Relaxed crystal structures

NaLaSiO4 (P21/c), no spin, relaxed in r2SCAN:
{"group": "P2_1/n", "cell": {"a": 9.432, "b": 7.141, "c": 5.473, "beta": 86.28}, "sites": [["Na", "4e", 0.0729, 0.1703, 0.2327], ["La", "4e", 0.8037, 0.4961, 0.2251], ["Si", "4e", 0.4187, 0.2332, 0.2381], ["O", "4e", 0.429, 0.0068, 0.281], ["O", "4e", 0.5798, 0.3106, 0.1694], ["O", "4e", 0.3602, 0.3281, 0.4955], ["O", "4e", 0.3146, 0.2688, 0.0168]]}
